Relaxed crystal structures

Zn4TeS3 (R3m), relaxed in r2SCAN+rVV10:
{"group": "R3m", "cell": {"a": 3.925, "c": 38.502}, "sites": [["Zn", "3a", 0, 0, 0], ["Zn", "3a", 0, 0, 0.2359], ["Zn", "3a", 0, 0, 0.4902], ["Zn", "3a", 0, 0, 0.7447], ["Te", "3a", 0, 0, 0.304], ["S", "3a", 0, 0, 0.0598], ["S", "3a", 0, 0, 0.5508], ["S", "3a", 0, 0, 0.8052]]}
